Relaxed surfaces of TaTbNd2N4 (C2/c)

Miller indices refer to the conventional cell with roughly a = 12.0 Å, b = 6.8 Å, c = 5.8 Å, beta = 109.1°. A slab's termination, or an adsorbate's site, needn't be the most stable one. Unless it was free, the lattice is the bulk crystal's, which may come from another functional.

A (20-1) slab with N added as an adsorbate (17 N, 8 Nd, 4 Ta and 4 Tb atoms), relaxed in RPBE with the first 16 atoms held:
33
Lattice="6.9257 0 0 -3.4629 6.9889 0 0 0 23.3405" pbc="T T F"
N 2.373 1.054 6.737
N -0.635 4.01 6.671
Nd 0.844 5.964 6.676
Tb 4.357 2.535 6.767
N 2.41 4.071 6.777
Nd -2.631 6.159 6.765
N 6.12 0.901 7.031
Ta 0.936 2.628 7.044
N 0.806 2.498 9.002
Ta 5.976 0.799 9.104
N 4.485 2.38 9.063
N 1.025 6.287 9.131
Tb 2.592 0.832 9.204
Nd -0.88 4.403 9.213
N -2.729 6.289 9.23
Nd 2.648 4.362 9.275
N 6.201 0.729 11.323
Nd 0.8 2.619 11.623
N 2.425 0.737 11.723
Nd 4.353 2.632 11.689
Tb 0.922 6.18 11.748
N -1.04 4.606 11.834
N 2.734 4.602 11.819
Ta -2.628 6.161 11.804
N -2.715 6.265 13.757
Nd 2.513 0.986 14.144
N 4.102 2.922 14.123
N 1.049 3.025 14.08
N 0.74 6.262 14.057
Ta 2.636 4.28 14.157
Tb -0.854 4.419 14.164
Nd 5.963 0.16 15.246
N 2.728 5.082 15.886

A (20-1) slab with N added as an adsorbate (17 N, 8 Nd, 4 Ta and 4 Tb atoms), relaxed in RPBE with the first 16 atoms held:
33
Lattice="6.9257 0 0 -3.4629 6.9889 0 0 0 23.3405" pbc="T T F"
N 2.373 1.054 6.737
N -0.635 4.01 6.671
Nd 0.844 5.964 6.676
Tb 4.357 2.535 6.767
N 2.41 4.071 6.777
Nd -2.631 6.159 6.765
N 6.12 0.901 7.031
Ta 0.936 2.628 7.044
N 0.806 2.498 9.002
Ta 5.976 0.799 9.104
N 4.485 2.38 9.063
N 1.025 6.287 9.131
Tb 2.592 0.832 9.204
Nd -0.88 4.403 9.213
N -2.729 6.289 9.23
Nd 2.648 4.362 9.275
N 6.216 0.684 11.289
N 2.501 0.798 11.65
Nd 0.694 2.632 11.703
Nd 4.266 2.646 11.694
Tb 0.911 6.152 11.678
Ta -2.456 6.322 11.74
N -1.134 4.671 11.773
N 2.54 4.448 12.122
N -2.451 6.548 13.629
N 4.749 2.244 13.933
Ta 2.001 4.415 14.167
N 0.79 6.01 14.222
Nd 2.752 1.043 14.267
Tb -1.471 4.436 14.316
N 0.927 2.743 14.387
Nd 6.211 0.565 14.78
N 3.401 4.823 15.367

A (20-1) slab (16 N, 8 Nd, 4 Ta and 4 Tb atoms), relaxed in RPBE with the first 16 atoms held:
32
Lattice="6.9257 0 0 -3.4629 6.9889 0 0 0 23.3405" pbc="T T F"
N 2.373 1.054 6.737
N -0.635 4.01 6.671
Nd 0.844 5.964 6.676
Tb 4.357 2.535 6.767
N 2.41 4.071 6.777
Nd -2.631 6.159 6.765
N 6.12 0.901 7.031
Ta 0.936 2.628 7.044
N 0.806 2.498 9.002
Ta 5.976 0.799 9.104
N 4.485 2.38 9.063
N 1.025 6.287 9.131
Tb 2.592 0.832 9.204
Nd -0.88 4.403 9.213
N -2.729 6.289 9.23
Nd 2.648 4.362 9.275
N 6.193 0.703 11.61
Nd 0.815 2.631 11.566
Nd 4.344 2.589 11.628
Tb 0.869 6.16 11.635
N 2.436 0.705 11.712
Ta -2.514 6.196 11.734
N 2.657 4.493 11.84
N -1.024 4.614 11.779
Ta 2.526 4.367 13.797
N -2.657 6.09 13.81
Nd 6.092 0.835 14.073
N 1.052 2.922 14.062
Tb -0.898 4.458 14.074
N 1.092 5.937 14.103
Nd 2.618 1.031 14.169
N 4.095 2.981 14.17
